Relaxed structures from a DFT study of Al at the Σ3 (112)[1-10] symmetric tilt grain boundary in fcc Cu

They can include metastable forms and reference structures, such as a clean host or a free molecule. Learned potentials proposed many of the starting structures, and made any amorphous part.

A bicrystal and its third vector (AlCu231), relaxed in r2SCAN:
232
Lattice="5.0567 6.1932 -0.0011 -5.0567 6.1932 -0.0011 0 -0.0076 42.5243" pbc="T T T"
Cu -0.009 0.096 0.923
Cu -1.273 4.185 0.866
Cu 1.256 4.186 0.866
Cu -2.537 6.29 0.923
Cu -0.009 6.289 0.923
Cu 2.52 6.29 0.924
Cu -1.273 10.379 0.866
Cu 1.255 10.379 0.865
Cu -0.009 2.362 2.022
Cu -2.537 8.555 2.023
Cu -0.008 8.555 2.022
Cu 2.52 8.555 2.022
Cu -3.801 6.609 2.956
Cu -1.273 6.609 2.957
Cu 1.255 6.609 2.957
Cu 3.784 6.609 2.957
Cu -2.537 4.522 3.24
Cu -0.009 4.522 3.239
Cu 2.52 4.522 3.241
Cu -0.009 10.715 3.239
Cu -1.273 2.555 4.21
Cu 1.255 2.555 4.209
Cu -1.273 8.748 4.209
Cu 1.256 8.748 4.209
Cu -0.009 0.499 5.028
Cu -2.537 6.693 5.028
Cu -0.009 6.693 5.028
Cu 2.52 6.692 5.028
Cu -1.273 4.627 5.558
Cu 1.255 4.627 5.558
Cu -1.273 10.82 5.558
Cu 1.255 10.82 5.557
Cu -0.009 2.589 6.395
Cu -2.537 8.782 6.395
Cu -0.009 8.782 6.395
Cu 2.52 8.782 6.395
Cu -3.801 6.708 7.154
Cu -1.273 6.708 7.155
Cu 1.255 6.708 7.155
Cu 3.784 6.708 7.155
Cu -2.537 4.646 7.802
Cu -0.009 4.645 7.802
Cu 2.519 4.646 7.803
Cu -0.009 10.839 7.802
Cu -1.273 2.589 8.581
Cu 1.255 2.59 8.58
Cu -1.273 8.783 8.58
Cu 1.255 8.782 8.58
Cu -0.01 0.519 9.317
Cu -2.538 6.713 9.318
Cu -0.009 6.712 9.317
Cu 2.519 6.713 9.317
Cu -1.273 4.65 10.012
Cu 1.255 4.65 10.012
Cu 3.783 4.65 10.013
Cu 1.255 10.844 10.011
Cu -0.009 2.588 10.766
Cu -2.538 8.782 10.766
Cu -0.01 8.781 10.766
Cu 2.519 8.782 10.765
Cu -3.802 6.717 11.494
Cu -1.273 6.717 11.495
Cu 1.255 6.716 11.496
Cu 3.783 6.716 11.496
Cu -2.538 4.651 12.205
Cu -0.01 4.651 12.204
Cu 2.519 4.651 12.207
Cu -0.01 10.844 12.204
Cu -1.274 2.588 12.959
Cu 1.254 2.588 12.959
Cu -1.274 8.781 12.959
Cu 1.255 8.781 12.958
Cu -0.01 0.523 13.678
Cu -2.538 6.718 13.675
Cu -0.01 6.717 13.678
Cu 2.519 6.717 13.679
Cu -1.275 4.652 14.389
Cu 1.254 4.651 14.391
Cu 3.783 4.651 14.392
Cu 1.255 10.845 14.388
Cu -0.012 2.588 15.159
Cu -2.538 8.781 15.162
Cu -0.008 8.781 15.159
Cu 2.518 8.779 15.16
Cu -3.802 6.722 15.855
Cu -1.275 6.722 15.856
Cu 1.254 6.722 15.859
Cu 3.783 6.722 15.859
Cu -2.539 4.649 16.563
Cu -0.014 4.651 16.565
Cu 2.518 4.655 16.567
Cu -0.006 10.844 16.565
Cu -1.278 2.586 17.385
Cu 1.249 2.589 17.379
Cu -1.27 8.782 17.379
Cu 1.257 8.779 17.384
Cu -0.013 0.534 18.025
Cu -2.539 6.718 18.024
Cu -0.008 6.727 18.025
Cu 2.518 6.731 18.03
Cu -1.278 4.634 18.731
Cu 1.247 4.648 18.731
Cu 3.789 4.648 18.733
Cu 1.257 10.827 18.73
Cu -0.02 2.612 19.701
Al -2.539 8.793 19.72
Cu -0.001 8.805 19.702
Cu 2.518 8.803 19.697
Cu -3.816 6.655 20.154
Cu -1.262 6.655 20.155
Cu 1.258 6.677 20.158
Cu 3.778 6.677 20.158
Cu -1.28 4.313 21.131
Cu 1.245 4.323 21.133
Cu -1.267 10.517 21.133
Cu 1.258 10.506 21.13
Cu -1.277 2.092 22.139
Cu 1.249 2.09 22.142
Cu -1.272 8.283 22.142
Cu 1.255 8.285 22.138
Cu -2.539 6.177 22.198
Cu -0.009 6.181 22.203
Cu 2.517 6.181 22.203
Cu 5.043 6.181 22.204
Cu -2.54 3.916 23.3
Cu -0.014 3.917 23.298
Cu 2.517 3.917 23.3
Cu -0.008 10.11 23.298
Cu -3.803 5.865 24.235
Cu -1.276 5.865 24.234
Cu 1.253 5.862 24.235
Cu 3.782 5.862 24.236
Cu -0.011 1.757 24.514
Cu 2.517 7.949 24.513
Cu -2.539 7.951 24.515
Cu -0.011 7.95 24.514
Cu -1.276 3.724 25.487
Cu 1.253 3.723 25.486
Cu -1.275 9.916 25.486
Cu 1.253 9.917 25.485
Cu -2.539 5.778 26.306
Cu -0.012 5.777 26.305
Cu 2.517 5.776 26.307
Cu -0.01 11.971 26.305
Cu -1.275 1.65 26.833
Cu 1.253 1.65 26.834
Cu -1.275 7.843 26.834
Cu 1.254 7.843 26.832
Cu -2.539 3.687 27.673
Cu -0.011 3.687 27.672
Cu 2.517 3.686 27.673
Cu -0.011 9.881 27.672
Cu -3.803 5.761 28.432
Cu -1.275 5.762 28.432
Cu 1.253 5.761 28.431
Cu 3.782 5.761 28.432
Cu -0.011 1.631 29.078
Cu -2.539 7.824 29.079
Cu -0.01 7.824 29.078
Cu 2.518 7.824 29.078
Cu -1.275 3.687 29.858
Cu 1.254 3.687 29.856
Cu -1.275 9.88 29.856
Cu 1.254 9.88 29.857
Cu -2.539 5.757 30.595
Cu -0.01 5.757 30.593
Cu 2.518 5.757 30.594
Cu -0.01 11.95 30.593
Cu -1.275 1.626 31.289
Cu 1.254 1.627 31.288
Cu -1.274 7.82 31.288
Cu 1.254 7.82 31.288
Cu -2.539 3.688 32.044
Cu -0.01 3.688 32.042
Cu 2.518 3.688 32.043
Cu -0.01 9.881 32.042
Cu -3.803 5.753 32.772
Cu -1.274 5.753 32.772
Cu 1.254 5.753 32.771
Cu 3.782 5.753 32.772
Cu -0.01 1.625 33.48
Cu -2.538 7.819 33.48
Cu -0.01 7.819 33.48
Cu 2.518 7.818 33.481
Cu -1.274 3.688 34.236
Cu 1.254 3.688 34.235
Cu -1.274 9.881 34.235
Cu 1.254 9.881 34.235
Cu -2.538 5.752 34.953
Cu -0.01 5.752 34.952
Cu 2.519 5.752 34.953
Cu -0.01 11.945 34.952
Cu -1.274 1.625 35.666
Cu 1.255 1.625 35.664
Cu -1.274 7.818 35.664
Cu 1.255 7.818 35.665
Cu -2.538 3.689 36.439
Cu -0.009 3.689 36.438
Cu 2.519 3.689 36.439
Cu -0.01 9.882 36.438
Cu -3.802 5.748 37.131
Cu -1.274 5.748 37.131
Cu 1.255 5.748 37.13
Cu 3.783 5.748 37.131
Cu -0.009 1.626 37.838
Cu -2.538 7.819 37.838
Cu -0.009 7.819 37.838
Cu 2.519 7.819 37.838
Cu -1.273 3.687 38.665
Cu 1.255 3.687 38.663
Cu -1.274 9.88 38.663
Cu 1.255 9.88 38.663
Cu -2.538 5.739 39.293
Cu -0.009 5.739 39.291
Cu 2.519 5.739 39.293
Cu -0.009 11.932 39.292
Cu -1.273 1.625 39.999
Cu 1.255 1.626 39.998
Cu -1.273 7.819 39.998
Cu 1.255 7.819 39.998
Cu -2.537 3.65 40.968
Cu -0.009 3.65 40.967
Cu 2.519 3.65 40.968
Cu -0.009 9.843 40.967
Cu -3.802 5.779 41.411
Cu -1.273 5.779 41.411
Cu 1.255 5.779 41.41
Cu 3.784 5.779 41.411
Cu -1.273 1.944 42.386
Cu 1.255 1.944 42.385
Cu -1.273 8.138 42.385
Cu 1.256 8.137 42.385

A bicrystal and its third vector (AlCu115), relaxed in r2SCAN:
116
Lattice="5.0567 0 0 2.5284 6.1932 0.0005 0.0001 0.0036 42.5312" pbc="T T T"
Cu 2.527 0.025 0.934
Cu 5.055 0.025 0.934
Cu 3.791 4.114 0.857
Cu 6.319 4.114 0.857
Cu 2.527 2.299 2.02
Cu 5.055 2.299 2.02
Cu 1.262 0.364 2.965
Cu 3.791 0.364 2.965
Cu 2.527 4.47 3.22
Cu 5.055 4.47 3.219
Cu 1.262 2.515 4.202
Cu 3.791 2.515 4.202
Cu 2.527 0.47 5.032
Cu 5.055 0.47 5.032
Cu 3.791 4.597 5.54
Cu 6.319 4.597 5.54
Cu 2.527 2.565 6.388
Cu 5.055 2.565 6.388
Cu 1.262 0.493 7.153
Cu 3.791 0.493 7.153
Cu 2.527 4.625 7.788
Cu 5.055 4.625 7.788
Cu 1.263 2.572 8.573
Cu 3.791 2.572 8.573
Cu 2.527 0.504 9.312
Cu 5.055 0.504 9.313
Cu 3.791 4.637 10
Cu 6.319 4.637 10
Cu 2.527 2.577 10.76
Cu 5.055 2.577 10.758
Cu 1.263 0.513 11.489
Cu 3.79 0.513 11.489
Cu 2.527 4.642 12.193
Cu 5.055 4.643 12.194
Cu 1.262 2.582 12.952
Cu 3.791 2.582 12.952
Cu 2.527 0.519 13.671
Cu 5.055 0.519 13.668
Cu 3.79 4.65 14.38
Cu 6.319 4.65 14.38
Cu 2.527 2.588 15.149
Cu 5.055 2.589 15.152
Cu 1.261 0.532 15.851
Cu 3.792 0.532 15.851
Cu 2.527 4.656 16.555
Cu 5.055 4.657 16.555
Cu 1.265 2.592 17.369
Cu 3.788 2.593 17.369
Cu 2.527 0.535 18.024
Cu 5.055 0.534 18.024
Cu 3.788 4.643 18.73
Cu 6.323 4.643 18.73
Cu 2.526 2.613 19.711
Al 5.055 2.602 19.723
Cu 1.268 0.464 20.169
Cu 3.785 0.464 20.169
Cu 3.787 4.317 21.148
Cu 6.322 4.317 21.148
Cu 1.265 2.085 22.16
Cu 3.788 2.086 22.159
Cu 2.526 6.177 22.221
Cu 5.055 6.174 22.221
Cu 2.526 3.911 23.318
Cu 5.055 3.91 23.318
Cu 3.79 5.855 24.254
Cu 6.319 5.855 24.255
Cu 2.526 1.747 24.531
Cu 5.055 1.748 24.529
Cu 3.791 3.711 25.502
Cu 6.319 3.711 25.502
Cu 2.526 5.76 26.324
Cu 5.055 5.759 26.323
Cu 1.262 1.632 26.846
Cu 3.791 1.632 26.846
Cu 2.526 3.665 27.688
Cu 5.055 3.665 27.687
Cu 3.791 5.737 28.447
Cu 6.319 5.737 28.447
Cu 2.526 1.605 29.09
Cu 5.055 1.606 29.092
Cu 3.791 3.66 29.872
Cu 6.319 3.66 29.872
Cu 2.526 5.728 30.608
Cu 5.055 5.728 30.609
Cu 1.262 1.596 31.302
Cu 3.791 1.596 31.302
Cu 2.526 3.656 32.058
Cu 5.055 3.656 32.058
Cu 3.791 5.719 32.786
Cu 6.319 5.719 32.786
Cu 2.526 1.59 33.495
Cu 5.055 1.589 33.494
Cu 3.791 3.65 34.25
Cu 6.319 3.65 34.25
Cu 2.527 5.712 34.966
Cu 5.055 5.712 34.966
Cu 1.262 1.583 35.678
Cu 3.791 1.583 35.679
Cu 2.527 3.645 36.454
Cu 5.055 3.645 36.454
Cu 3.791 5.703 37.144
Cu 6.319 5.703 37.144
Cu 2.527 1.579 37.85
Cu 5.055 1.579 37.851
Cu 3.791 3.639 38.678
Cu 6.319 3.639 38.678
Cu 2.527 5.69 39.305
Cu 5.055 5.69 39.305
Cu 1.263 1.575 40.009
Cu 3.79 1.575 40.009
Cu 2.527 3.6 40.98
Cu 5.055 3.6 40.98
Cu 3.791 5.731 41.423
Cu 6.319 5.731 41.424
Cu 1.263 1.891 42.395
Cu 3.791 1.891 42.395

A bicrystal and its third vector (AlCu57), relaxed in r2SCAN:
58
Lattice="2.5284 0 0 0 6.1932 0.0003 0.0002 0.002 42.5359" pbc="T T T"
Cu 2.526 0.025 0.937
Cu 1.262 4.114 0.851
Cu 2.526 2.302 2.017
Cu 1.262 0.371 2.968
Cu 2.526 4.477 3.21
Cu 1.262 2.526 4.199
Cu 2.526 0.485 5.033
Cu 1.262 4.611 5.533
Cu 2.526 2.58 6.386
Cu 1.261 0.509 7.153
Cu 2.526 4.64 7.782
Cu 1.261 2.588 8.572
Cu 2.526 0.52 9.311
Cu 1.261 4.653 9.996
Cu 2.526 2.593 10.758
Cu 1.261 0.53 11.486
Cu 2.525 4.658 12.19
Cu 1.261 2.598 12.951
Cu 2.525 0.534 13.666
Cu 1.261 4.666 14.378
Cu 2.525 2.604 15.147
Cu 1.261 0.55 15.846
Cu 2.525 4.674 16.553
Cu 1.261 2.608 17.367
Cu 2.525 0.54 18.015
Cu 1.261 4.657 18.734
Al 2.525 2.628 19.734
Cu 1.261 0.487 20.171
Cu 1.261 4.355 21.156
Cu 2.525 0.011 22.238
Cu 1.261 2.114 22.157
Cu 2.525 3.932 23.325
Cu 1.261 5.867 24.267
Cu 2.525 1.761 24.524
Cu 1.261 3.717 25.507
Cu 2.525 5.76 26.333
Cu 1.261 1.634 26.843
Cu 2.526 3.665 27.692
Cu 1.261 5.736 28.453
Cu 2.526 1.605 29.093
Cu 1.261 3.658 29.877
Cu 2.526 5.727 30.613
Cu 1.261 1.595 31.305
Cu 2.526 3.654 32.062
Cu 1.262 5.717 32.79
Cu 2.526 1.587 33.498
Cu 1.262 3.647 34.255
Cu 2.526 5.71 34.97
Cu 1.262 1.58 35.682
Cu 2.526 3.642 36.457
Cu 1.262 5.7 37.148
Cu 2.526 1.576 37.854
Cu 1.262 3.635 38.681
Cu 2.526 5.687 39.309
Cu 1.262 1.572 40.012
Cu 2.526 3.597 40.983
Cu 1.262 5.729 41.428
Cu 1.262 1.886 42.398
